Relaxed structures from a DFT study of Mg on Cu's site at the extrinsic stacking fault on (111) in Cu (Fm-3m)

They can include metastable forms and reference structures, such as a clean host or a free molecule. Learned potentials proposed many of the starting structures, and made any amorphous part.

A guest at one site (Cu155Mg), relaxed in r2SCAN:
156
Lattice="7.5852 -4.3793 0 0 8.7586 0 0 0 26.8477" pbc="T T T"
Cu 5.057 -2.92 2.055
Cu 1.264 -0.729 2.054
Cu 3.793 -0.729 2.054
Cu 6.321 -0.73 2.054
Cu 0 1.46 2.054
Cu 2.528 1.46 2.054
Cu 5.056 1.46 2.054
Cu 1.265 3.649 2.054
Cu 3.792 3.649 2.054
Cu 6.321 3.649 2.054
Cu 0 5.839 2.055
Cu 2.528 5.839 2.054
Cu 6.322 -3.649 4.114
Cu 2.528 -1.46 4.114
Cu 5.056 -1.459 4.114
Cu 1.264 0.73 4.115
Cu 3.793 0.73 4.115
Cu 6.32 0.73 4.114
Cu 0 2.92 4.114
Cu 2.528 2.92 4.115
Cu 5.057 2.92 4.114
Cu 1.264 5.108 4.114
Cu 3.793 5.108 4.114
Cu 0.001 7.299 4.114
Cu 6.319 -2.188 6.174
Cu 0.001 0.001 6.176
Cu 2.528 -0.001 6.175
Cu 5.056 0.001 6.176
Cu 7.583 0.001 6.174
Cu 1.264 2.19 6.175
Cu 3.793 2.19 6.175
Cu 6.323 2.192 6.174
Cu 2.528 4.378 6.176
Cu 5.059 4.38 6.174
Cu 1.265 6.566 6.174
Cu 3.792 6.566 6.174
Cu 5.057 -2.92 8.237
Cu 7.578 -2.916 8.23
Cu 3.793 -0.738 8.23
Cu 6.32 -0.729 8.241
Cu 2.528 1.46 8.233
Cu 5.064 1.464 8.23
Cu 1.257 3.653 8.23
Cu 3.799 3.653 8.23
Cu 6.322 3.65 8.241
Cu 0 5.839 8.237
Cu 2.528 5.838 8.241
Cu 1.264 8.021 8.23
Cu 5.068 -1.466 10.309
Cu 2.528 -1.444 10.316
Cu 1.236 0.713 10.272
Cu 3.821 0.713 10.272
Cu 6.332 0.723 10.309
Cu 0.014 2.912 10.316
Cu 5.043 2.912 10.316
Cu 7.574 2.914 10.309
Cu 2.528 2.952 10.272
Cu 1.265 5.122 10.309
Cu 3.792 5.122 10.309
Cu 6.31 5.102 10.309
Cu 5.057 -2.92 12.387
Cu 7.538 -2.92 12.387
Cu 3.816 -0.771 12.387
Cu 6.321 -0.73 12.387
Mg 2.528 1.46 12.387
Cu 5.104 1.46 12.387
Cu 6.321 3.649 12.387
Cu 1.241 3.69 12.387
Cu 3.816 3.69 12.387
Cu 0 5.839 12.387
Cu 2.528 5.839 12.387
Cu 1.241 7.988 12.387
Cu 6.31 -2.182 14.464
Cu 0.014 0.008 14.457
Cu 2.528 -0.033 14.502
Cu 5.043 0.008 14.457
Cu 7.574 0.006 14.464
Cu 1.236 2.206 14.502
Cu 3.821 2.206 14.502
Cu 6.332 2.197 14.464
Cu 2.528 4.364 14.457
Cu 5.068 4.385 14.464
Cu 1.265 6.556 14.464
Cu 3.792 6.556 14.464
Cu 5.057 -2.92 16.536
Cu 7.578 -2.923 16.543
Cu 3.799 -0.734 16.543
Cu 6.322 -0.731 16.532
Cu 2.528 1.46 16.54
Cu 5.064 1.456 16.543
Cu 6.32 3.649 16.532
Cu 1.264 3.657 16.543
Cu 3.793 3.657 16.543
Cu 0 5.839 16.536
Cu 2.528 5.84 16.532
Cu 1.257 8.025 16.543
Cu 2.528 -1.459 18.597
Cu 5.059 -1.46 18.599
Cu 1.264 0.73 18.598
Cu 3.793 0.73 18.598
Cu 6.323 0.728 18.599
Cu 0.001 2.919 18.597
Cu 2.528 2.92 18.598
Cu 5.056 2.919 18.597
Cu 7.583 2.919 18.599
Cu 1.265 5.112 18.599
Cu 3.792 5.112 18.599
Cu 6.319 5.107 18.599
Cu 3.793 -2.189 20.659
Cu 6.322 -2.19 20.659
Cu 0 0 20.659
Cu 2.528 0 20.658
Cu 5.057 0 20.659
Cu 1.264 2.19 20.658
Cu 3.793 2.19 20.658
Cu 6.32 2.189 20.659
Cu 0.001 4.379 20.659
Cu 2.528 4.379 20.659
Cu 5.056 4.379 20.659
Cu 1.264 6.57 20.659
Cu 5.057 -2.92 22.718
Cu 1.265 -0.73 22.72
Cu 3.792 -0.73 22.72
Cu 6.321 -0.73 22.719
Cu 0 1.46 22.72
Cu 2.528 1.46 22.719
Cu 5.056 1.46 22.72
Cu 1.264 3.649 22.72
Cu 3.793 3.649 22.72
Cu 6.321 3.65 22.719
Cu 0 5.839 22.718
Cu 2.528 5.839 22.719
Cu 6.321 -3.649 24.78
Cu 2.528 -1.46 24.781
Cu 5.057 -1.46 24.78
Cu 1.264 0.73 24.78
Cu 3.793 0.73 24.78
Cu 6.321 0.73 24.78
Cu 0 2.92 24.781
Cu 2.528 2.92 24.78
Cu 5.057 2.92 24.781
Cu 1.264 5.109 24.78
Cu 3.793 5.109 24.78
Cu 0 7.299 24.78
Cu 3.793 -2.19 26.841
Cu 6.321 -2.19 26.841
Cu 0 0 26.84
Cu 2.528 0 26.841
Cu 5.057 0 26.84
Cu 1.264 2.19 26.841
Cu 3.793 2.19 26.841
Cu 6.321 2.19 26.841
Cu 0 4.38 26.841
Cu 2.528 4.379 26.84
Cu 5.057 4.38 26.841
Cu 1.264 6.569 26.841

A guest at one site (Cu155Mg), relaxed in r2SCAN:
156
Lattice="7.5852 -4.3793 0 0 8.7586 0 0 0 26.8477" pbc="T T T"
Cu 1.264 -0.731 2.048
Cu 3.791 -0.729 2.049
Cu -0.001 1.46 2.048
Cu 2.529 1.46 2.048
Cu 1.264 3.648 2.049
Cu 6.323 3.65 2.049
Cu 5.056 -2.919 2.052
Cu 6.32 -0.729 2.052
Cu 5.058 1.46 2.052
Cu 3.793 3.65 2.052
Cu 0 5.838 2.052
Cu 2.528 5.838 2.052
Cu 6.32 -3.648 4.109
Cu 5.051 -1.457 4.11
Cu 7.584 -1.46 4.109
Cu 1.264 0.73 4.104
Cu 3.793 0.731 4.109
Cu 6.321 0.73 4.117
Cu 2.53 2.919 4.109
Cu 5.062 2.923 4.11
Cu 1.264 5.103 4.11
Cu 3.793 5.109 4.117
Cu 0.001 7.298 4.109
Cu 2.527 7.298 4.109
Cu 6.308 -2.182 6.161
Cu 0 0 6.163
Cu 2.528 0 6.163
Cu 5.051 0.004 6.18
Cu 7.584 -0.007 6.18
Cu 1.264 2.19 6.163
Cu 3.806 2.197 6.161
Cu 6.327 2.192 6.18
Cu 2.529 4.372 6.18
Cu 5.062 4.383 6.18
Cu 1.264 6.554 6.161
Cu 3.786 6.572 6.18
Cu 5.045 -2.909 8.239
Cu 7.559 -2.904 8.2
Cu 6.306 -0.725 8.239
Cu 2.555 1.475 8.2
Cu 5.068 1.47 8.239
Cu 3.807 3.654 8.239
Cu 0.003 5.824 8.239
Cu 2.525 5.824 8.239
Cu 1.264 7.998 8.2
Cu 3.777 -0.721 8.252
Cu 1.264 3.631 8.252
Cu 6.337 3.659 8.252
Cu 5.049 -1.456 10.319
Cu 7.552 -1.425 10.32
Mg 1.264 0.73 10.317
Cu 3.84 0.741 10.32
Cu 6.321 0.73 10.319
Cu 5.064 2.924 10.319
Cu 7.571 2.873 10.32
Cu 2.562 2.955 10.32
Cu 1.264 5.101 10.319
Cu 3.793 5.109 10.319
Cu 6.274 5.121 10.32
Cu 2.542 7.252 10.32
Cu 5.045 -2.909 12.398
Cu 7.559 -2.905 12.436
Cu 3.776 -0.721 12.385
Cu 6.306 -0.725 12.398
Cu 2.554 1.475 12.436
Cu 5.069 1.47 12.398
Cu 1.264 3.631 12.385
Cu 3.807 3.654 12.398
Cu 6.337 3.659 12.385
Cu 0.003 5.824 12.398
Cu 2.525 5.824 12.398
Cu 1.264 7.999 12.436
Cu 6.308 -2.182 14.48
Cu 0 0 14.476
Cu 2.528 0 14.476
Cu 5.052 0.004 14.462
Cu 7.584 -0.006 14.462
Cu 1.264 2.189 14.476
Cu 3.805 2.197 14.48
Cu 6.327 2.192 14.462
Cu 2.529 4.373 14.462
Cu 5.062 4.383 14.462
Cu 1.264 6.555 14.48
Cu 3.787 6.571 14.462
Cu 7.583 -2.919 16.537
Cu 3.794 -0.73 16.534
Cu 6.32 -0.727 16.535
Cu 2.53 1.461 16.537
Cu 5.059 1.459 16.535
Cu 7.583 1.458 16.535
Cu 6.32 3.649 16.534
Cu 1.264 3.651 16.534
Cu 3.793 3.652 16.535
Cu 2.53 5.837 16.535
Cu 5.054 5.838 16.535
Cu 1.264 8.027 16.537
Cu 6.321 -3.65 18.595
Cu 2.529 -1.46 18.595
Cu 5.057 -1.46 18.594
Cu 1.264 0.73 18.594
Cu 3.793 0.73 18.595
Cu 6.321 0.73 18.596
Cu 0 2.92 18.595
Cu 2.528 2.92 18.595
Cu 5.056 2.919 18.594
Cu 1.264 5.11 18.594
Cu 3.793 5.109 18.596
Cu 0 7.299 18.595
Cu 3.793 -2.19 20.656
Cu 6.321 -2.19 20.656
Cu 0 0 20.655
Cu 2.528 0 20.655
Cu 5.057 0 20.656
Cu 1.264 2.19 20.655
Cu 3.792 2.19 20.656
Cu 6.321 2.19 20.656
Cu 0 4.38 20.656
Cu 2.528 4.38 20.656
Cu 5.057 4.379 20.656
Cu 1.264 6.569 20.656
Cu 5.057 -2.92 22.716
Cu 1.264 -0.73 22.716
Cu 3.792 -0.73 22.716
Cu 6.321 -0.73 22.716
Cu 0 1.46 22.716
Cu 2.528 1.46 22.716
Cu 5.057 1.46 22.716
Cu 1.264 3.649 22.716
Cu 3.793 3.65 22.716
Cu 6.321 3.65 22.716
Cu 0 5.839 22.716
Cu 2.528 5.839 22.716
Cu 6.321 -3.649 24.776
Cu 2.528 -1.46 24.776
Cu 5.056 -1.46 24.776
Cu 1.264 0.73 24.776
Cu 3.793 0.73 24.776
Cu 6.321 0.73 24.777
Cu 0 2.919 24.776
Cu 2.528 2.919 24.776
Cu 5.057 2.92 24.776
Cu 1.264 5.109 24.776
Cu 3.793 5.109 24.777
Cu 0 7.299 24.776
Cu 3.792 -2.19 26.838
Cu 6.32 -2.189 26.837
Cu 0 0 26.836
Cu 2.528 0 26.836
Cu 5.057 0 26.838
Cu 1.264 2.19 26.836
Cu 3.793 2.19 26.837
Cu 6.321 2.19 26.838
Cu 0 4.379 26.838
Cu 2.529 4.379 26.838
Cu 5.057 4.379 26.838
Cu 1.264 6.568 26.837

A guest at one site (Cu155Mg), relaxed in r2SCAN:
156
Lattice="7.5852 -4.3793 0 0 8.7586 0 0 0 26.8477" pbc="T T T"
Cu 1.265 -0.731 2.046
Cu 3.792 -0.731 2.046
Cu 6.315 -0.727 2.046
Cu -0.001 1.461 2.046
Cu 2.528 1.46 2.041
Cu 5.057 1.461 2.046
Cu 1.263 3.649 2.046
Cu 3.794 3.649 2.046
Cu 6.327 3.653 2.046
Cu 2.528 5.833 2.046
Cu 5.057 -2.92 2.052
Cu 0 5.839 2.052
Cu 6.326 -3.645 4.115
Cu 5.051 -1.458 4.115
Cu 7.572 -1.452 4.097
Cu 1.264 0.73 4.099
Cu 3.792 0.73 4.099
Cu 6.316 0.734 4.115
Cu 2.528 2.919 4.099
Cu 5.07 2.927 4.097
Cu 1.263 5.103 4.115
Cu 3.794 5.103 4.115
Cu 0.006 7.301 4.115
Cu 2.528 7.284 4.097
Cu 2.528 -0.03 6.137
Cu 1.238 2.205 6.137
Cu 3.818 2.205 6.137
Cu 6.311 -2.181 6.177
Cu 0.014 0.008 6.186
Cu 5.043 0.008 6.186
Cu 7.572 0.005 6.177
Cu 6.331 2.199 6.177
Cu 2.528 4.364 6.186
Cu 5.07 4.384 6.177
Cu 1.267 6.555 6.177
Cu 3.79 6.555 6.177
Cu 5.057 -2.92 8.25
Cu 7.539 -2.919 8.25
Cu 3.815 -0.77 8.25
Cu 5.103 1.461 8.25
Cu 1.24 3.689 8.25
Cu 3.816 3.689 8.25
Cu 0 5.839 8.25
Cu 1.242 7.988 8.25
Cu 6.32 -0.73 8.251
Mg 2.528 1.46 8.256
Cu 6.322 3.65 8.251
Cu 2.528 5.838 8.251
Cu 5.068 -1.465 10.329
Cu 2.528 -1.445 10.322
Cu 6.331 0.723 10.329
Cu 0.013 2.912 10.322
Cu 5.044 2.912 10.322
Cu 7.574 2.914 10.329
Cu 1.265 5.122 10.329
Cu 3.792 5.122 10.329
Cu 6.311 5.103 10.329
Cu 1.236 0.713 10.368
Cu 3.821 0.713 10.368
Cu 2.528 2.953 10.368
Cu 5.057 -2.92 12.399
Cu 7.578 -2.915 12.407
Cu 3.793 -0.738 12.407
Cu 6.319 -0.729 12.396
Cu 2.528 1.46 12.404
Cu 5.064 1.464 12.407
Cu 1.257 3.653 12.407
Cu 3.8 3.653 12.407
Cu 6.323 3.65 12.396
Cu 0 5.839 12.399
Cu 2.528 5.837 12.396
Cu 1.264 8.021 12.407
Cu 6.319 -2.187 14.467
Cu 0.001 0.001 14.465
Cu 2.528 -0.001 14.466
Cu 5.055 0.001 14.465
Cu 7.582 0.001 14.467
Cu 1.264 2.19 14.466
Cu 3.793 2.19 14.466
Cu 6.323 2.192 14.467
Cu 2.528 4.378 14.465
Cu 5.06 4.38 14.467
Cu 1.265 6.566 14.467
Cu 3.792 6.566 14.467
Cu 5.057 -2.92 16.533
Cu 1.264 -0.73 16.532
Cu 3.793 -0.73 16.532
Cu 6.32 -0.729 16.532
Cu 0 1.46 16.532
Cu 2.528 1.46 16.531
Cu 5.057 1.46 16.532
Cu 1.264 3.65 16.532
Cu 3.793 3.65 16.532
Cu 6.322 3.65 16.532
Cu 0 5.839 16.533
Cu 2.528 5.838 16.532
Cu 6.321 -3.649 18.592
Cu 2.528 -1.46 18.591
Cu 5.057 -1.46 18.592
Cu 1.264 0.73 18.591
Cu 3.793 0.73 18.591
Cu 6.321 0.73 18.592
Cu 0 2.92 18.591
Cu 2.528 2.92 18.591
Cu 5.057 2.92 18.591
Cu 1.264 5.109 18.592
Cu 3.793 5.109 18.592
Cu 0 7.299 18.592
Cu 3.793 -2.19 20.652
Cu 6.321 -2.19 20.652
Cu 0 0 20.652
Cu 2.528 0 20.651
Cu 5.057 0 20.652
Cu 1.264 2.19 20.651
Cu 3.793 2.19 20.651
Cu 6.321 2.19 20.652
Cu 0 4.379 20.652
Cu 2.528 4.379 20.652
Cu 5.057 4.379 20.652
Cu 1.264 6.569 20.652
Cu 5.057 -2.92 22.713
Cu 1.264 -0.73 22.712
Cu 3.793 -0.73 22.712
Cu 6.321 -0.73 22.712
Cu 0 1.46 22.712
Cu 2.528 1.46 22.711
Cu 5.057 1.46 22.712
Cu 1.264 3.649 22.712
Cu 3.793 3.649 22.712
Cu 6.321 3.65 22.712
Cu 0 5.839 22.713
Cu 2.528 5.839 22.712
Cu 6.321 -3.649 24.773
Cu 2.528 -1.46 24.773
Cu 5.057 -1.46 24.773
Cu 1.264 0.73 24.772
Cu 3.792 0.73 24.772
Cu 6.321 0.73 24.773
Cu 0 2.92 24.773
Cu 2.528 2.919 24.772
Cu 5.057 2.92 24.773
Cu 1.264 5.109 24.773
Cu 3.793 5.109 24.773
Cu 0 7.299 24.773
Cu 6.32 -2.189 26.835
Cu 0.002 0.001 26.832
Cu 2.528 -0.001 26.832
Cu 5.055 0.001 26.832
Cu 7.584 0 26.835
Cu 1.263 2.19 26.832
Cu 3.793 2.19 26.832
Cu 6.322 2.19 26.835
Cu 2.528 4.377 26.832
Cu 5.058 4.38 26.835
Cu 1.264 6.568 26.835
Cu 3.792 6.568 26.835

A guest at one site (Cu155Mg), relaxed in r2SCAN:
156
Lattice="7.5852 -4.3793 0 0 8.7586 0 0 0 26.8477" pbc="T T T"
Cu 5.057 -2.92 2.059
Cu 7.539 -2.919 2.059
Cu 3.816 -0.77 2.059
Cu 6.321 -0.73 2.059
Mg 2.528 1.46 2.059
Cu 5.103 1.46 2.059
Cu 6.321 3.649 2.059
Cu 1.241 3.689 2.059
Cu 3.816 3.689 2.059
Cu 0 5.839 2.059
Cu 2.528 5.839 2.059
Cu 1.241 7.989 2.059
Cu 5.07 -1.464 4.133
Cu 2.528 -1.444 4.124
Cu 6.331 0.721 4.133
Cu 0.014 2.912 4.124
Cu 5.043 2.912 4.124
Cu 7.572 2.915 4.133
Cu 1.267 5.123 4.133
Cu 3.79 5.123 4.133
Cu 6.311 5.1 4.133
Cu 1.238 0.715 4.175
Cu 3.819 0.715 4.175
Cu 2.528 2.95 4.175
Cu 3.794 -2.183 6.195
Cu 6.326 -2.194 6.195
Cu 2.528 0 6.212
Cu 5.07 -0.008 6.214
Cu 1.264 2.19 6.212
Cu 3.793 2.19 6.212
Cu 6.316 2.186 6.195
Cu 0.006 4.377 6.195
Cu 2.528 4.395 6.214
Cu 5.051 4.377 6.195
Cu 7.572 4.372 6.214
Cu 1.263 6.575 6.195
Cu 5.057 -2.92 8.258
Cu 1.263 -0.73 8.264
Cu 3.794 -0.73 8.264
Cu 6.327 -0.733 8.264
Cu -0.001 1.458 8.264
Cu 2.528 1.46 8.269
Cu 5.058 1.458 8.264
Cu 6.315 3.646 8.264
Cu 1.265 3.651 8.264
Cu 3.792 3.651 8.264
Cu 0 5.839 8.258
Cu 2.528 5.846 8.264
Cu 2.528 -1.458 10.33
Cu 5.058 -1.46 10.327
Cu 1.263 0.729 10.33
Cu 3.793 0.729 10.33
Cu 6.322 0.729 10.327
Cu 0.002 2.919 10.33
Cu 2.528 2.92 10.33
Cu 5.055 2.919 10.33
Cu 7.584 2.919 10.327
Cu 1.264 5.11 10.327
Cu 3.792 5.11 10.327
Cu 6.32 5.109 10.327
Cu 5.057 -2.92 12.391
Cu 1.264 -0.73 12.393
Cu 3.793 -0.73 12.393
Cu 6.321 -0.73 12.392
Cu 0 1.459 12.393
Cu 2.528 1.46 12.393
Cu 5.057 1.459 12.393
Cu 1.264 3.65 12.393
Cu 3.792 3.65 12.393
Cu 6.321 3.649 12.392
Cu 0 5.839 12.391
Cu 2.528 5.84 12.392
Cu 3.793 -2.19 14.456
Cu 6.321 -2.19 14.456
Cu 0 0 14.456
Cu 2.528 -0.001 14.456
Cu 5.057 0 14.456
Cu 1.264 2.19 14.456
Cu 3.793 2.19 14.456
Cu 6.321 2.19 14.456
Cu 0 4.38 14.456
Cu 2.528 4.38 14.456
Cu 5.057 4.38 14.456
Cu 1.264 6.569 14.456
Cu 5.057 -2.92 16.522
Cu 1.264 -0.73 16.521
Cu 3.793 -0.73 16.521
Cu 6.321 -0.73 16.521
Cu 0 1.46 16.521
Cu 2.528 1.46 16.52
Cu 5.057 1.46 16.521
Cu 1.264 3.649 16.521
Cu 3.793 3.649 16.521
Cu 6.321 3.649 16.521
Cu 0 5.839 16.522
Cu 2.528 5.839 16.521
Cu 6.321 -3.649 18.581
Cu 2.528 -1.46 18.58
Cu 5.057 -1.46 18.581
Cu 1.264 0.73 18.579
Cu 3.792 0.73 18.579
Cu 6.321 0.73 18.581
Cu 0 2.92 18.58
Cu 2.528 2.919 18.579
Cu 5.057 2.92 18.58
Cu 1.264 5.109 18.581
Cu 3.793 5.109 18.581
Cu 0 7.299 18.581
Cu 6.32 -2.189 20.642
Cu 0.002 0.001 20.639
Cu 2.528 -0.001 20.639
Cu 5.055 0.001 20.639
Cu 7.584 0 20.642
Cu 1.264 2.19 20.639
Cu 3.793 2.19 20.639
Cu 6.322 2.19 20.642
Cu 2.528 4.377 20.639
Cu 5.058 4.38 20.642
Cu 1.264 6.568 20.642
Cu 3.792 6.568 20.642
Cu 5.057 -2.92 22.707
Cu 1.265 -0.731 22.7
Cu 3.792 -0.731 22.7
Cu 6.315 -0.726 22.7
Cu -0.001 1.461 22.7
Cu 2.528 1.46 22.694
Cu 5.057 1.461 22.7
Cu 1.262 3.649 22.7
Cu 3.794 3.649 22.7
Cu 6.327 3.653 22.7
Cu 0 5.839 22.707
Cu 2.528 5.832 22.7
Cu 6.326 -3.645 24.77
Cu 5.051 -1.457 24.77
Cu 7.572 -1.452 24.751
Cu 1.264 0.73 24.754
Cu 3.793 0.73 24.754
Cu 6.316 0.734 24.77
Cu 2.528 2.919 24.754
Cu 5.07 2.927 24.751
Cu 1.263 5.103 24.77
Cu 3.794 5.103 24.77
Cu 0.006 7.301 24.77
Cu 2.528 7.283 24.751
Cu 6.311 -2.181 26.832
Cu 0.014 0.008 26.841
Cu 2.528 -0.031 26.79
Cu 5.043 0.008 26.841
Cu 7.572 0.005 26.832
Cu 1.238 2.205 26.79
Cu 3.819 2.205 26.79
Cu 6.331 2.199 26.832
Cu 2.528 4.363 26.841
Cu 5.07 4.384 26.832
Cu 1.267 6.555 26.832
Cu 3.79 6.555 26.832

A guest at one site (Cu155Mg), relaxed in r2SCAN:
156
Lattice="7.5852 -4.3793 0 0 8.7586 0 0 0 26.8477" pbc="T T T"
Cu 5.07 -2.927 2.06
Cu 1.291 -0.745 2.111
Cu 3.803 -0.739 2.07
Cu 6.323 -0.716 2.07
Cu 0 1.49 2.111
Cu 2.515 1.452 2.06
Cu 5.044 1.455 2.07
Cu 3.782 3.641 2.07
Cu 6.295 3.634 2.111
Cu 1.262 3.663 2.07
Cu 2.541 5.834 2.07
Cu 0 5.855 2.06
Cu 6.321 -3.649 4.148
Cu 2.542 -1.467 4.15
Cu 5.063 -1.462 4.131
Cu 1.264 0.73 4.148
Cu 3.788 0.726 4.131
Cu 6.32 0.736 4.131
Cu 0 2.935 4.15
Cu 2.522 2.917 4.131
Cu 5.043 2.912 4.15
Cu 1.265 5.116 4.131
Cu 3.798 5.105 4.131
Cu 0 7.299 4.148
Cu 3.798 -2.193 6.201
Cu 6.322 -2.188 6.201
Cu 0 0 6.206
Cu 2.529 -0.002 6.201
Cu 5.057 0 6.194
Cu 1.263 2.191 6.201
Cu 3.787 2.186 6.201
Cu 6.319 2.19 6.201
Cu 0 4.386 6.201
Cu 2.528 4.379 6.194
Cu 5.056 4.378 6.201
Cu 1.266 6.569 6.201
Cu 5.058 -2.921 8.261
Cu 1.265 -0.73 8.261
Cu 3.794 -0.731 8.258
Cu 6.321 -0.729 8.258
Cu 0 1.461 8.261
Cu 2.527 1.459 8.261
Cu 5.056 1.459 8.258
Cu 3.792 3.649 8.258
Cu 6.32 3.649 8.261
Cu 1.264 3.651 8.258
Cu 0 5.841 8.261
Cu 2.529 5.839 8.258
Cu 6.321 -3.65 10.326
Cu 2.529 -1.46 10.325
Cu 5.057 -1.46 10.324
Cu 1.264 0.73 10.326
Cu 3.793 0.73 10.324
Cu 6.321 0.73 10.324
Cu 0 2.92 10.325
Cu 2.528 2.92 10.324
Cu 5.056 2.919 10.325
Cu 1.264 5.109 10.324
Cu 3.793 5.109 10.324
Cu 0 7.299 10.326
Cu 5.057 -2.92 12.388
Cu 1.265 -0.73 12.389
Cu 3.793 -0.73 12.388
Cu 6.321 -0.73 12.388
Cu 0 1.46 12.389
Cu 2.528 1.46 12.388
Cu 5.057 1.46 12.388
Cu 1.264 3.649 12.388
Cu 3.792 3.65 12.388
Cu 6.321 3.649 12.389
Cu 0 5.839 12.388
Cu 2.528 5.839 12.388
Cu 3.793 -2.19 14.452
Cu 6.321 -2.189 14.452
Cu 0 0 14.451
Cu 2.529 0 14.452
Cu 5.057 0 14.452
Cu 1.264 2.19 14.452
Cu 3.793 2.19 14.452
Cu 6.321 2.19 14.452
Cu 0 4.379 14.452
Cu 2.528 4.379 14.452
Cu 5.057 4.379 14.452
Cu 1.264 6.569 14.452
Cu 5.056 -2.919 16.517
Cu 1.264 -0.73 16.516
Cu 3.793 -0.73 16.518
Cu 6.321 -0.73 16.518
Cu 0 1.459 16.516
Cu 2.529 1.46 16.517
Cu 5.057 1.46 16.518
Cu 1.264 3.649 16.518
Cu 3.793 3.65 16.518
Cu 6.321 3.65 16.516
Cu 0 5.839 16.517
Cu 2.528 5.839 16.518
Cu 6.32 -3.649 18.575
Cu 2.527 -1.459 18.575
Cu 5.056 -1.459 18.578
Cu 1.265 0.73 18.575
Cu 3.794 0.731 18.578
Cu 6.321 0.729 18.578
Cu 0 2.918 18.575
Cu 2.529 2.92 18.578
Cu 5.059 2.921 18.575
Cu 1.264 5.108 18.578
Cu 3.792 5.11 18.578
Cu 0 7.298 18.575
Cu 3.787 -2.186 20.636
Cu 6.319 -2.19 20.636
Cu 0 0 20.631
Cu 2.529 0.002 20.636
Cu 5.057 0 20.643
Cu 1.266 2.189 20.636
Cu 3.798 2.193 20.636
Cu 6.322 2.188 20.636
Cu 0 4.373 20.636
Cu 2.528 4.379 20.643
Cu 5.056 4.381 20.636
Cu 1.263 6.568 20.636
Cu 5.044 -2.912 22.687
Cu 1.264 -0.73 22.689
Cu 3.788 -0.726 22.706
Cu 6.32 -0.736 22.706
Cu 0 1.46 22.689
Cu 2.542 1.467 22.687
Cu 5.063 1.462 22.706
Cu 1.265 3.643 22.706
Cu 6.321 3.649 22.689
Cu 3.798 3.654 22.706
Cu 0 5.824 22.687
Cu 2.522 5.841 22.706
Cu 6.295 -3.634 24.726
Cu 1.291 0.745 24.726
Cu 0 7.268 24.726
Cu 2.515 -1.452 24.777
Cu 5.044 -1.455 24.768
Cu 3.803 0.739 24.768
Cu 6.323 0.716 24.768
Cu 0 2.904 24.777
Cu 2.541 2.924 24.768
Cu 5.07 2.927 24.777
Cu 1.262 5.096 24.768
Cu 3.782 5.118 24.768
Cu 3.793 -2.19 26.842
Cu 6.298 -2.15 26.842
Mg 0 0 26.843
Cu 2.575 0 26.842
Cu 5.057 0 26.842
Cu 6.298 2.15 26.842
Cu 1.287 2.23 26.842
Cu 3.793 2.19 26.842
Cu 0 4.379 26.842
Cu 2.528 4.379 26.842
Cu 5.011 4.379 26.842
Cu 1.287 6.529 26.842
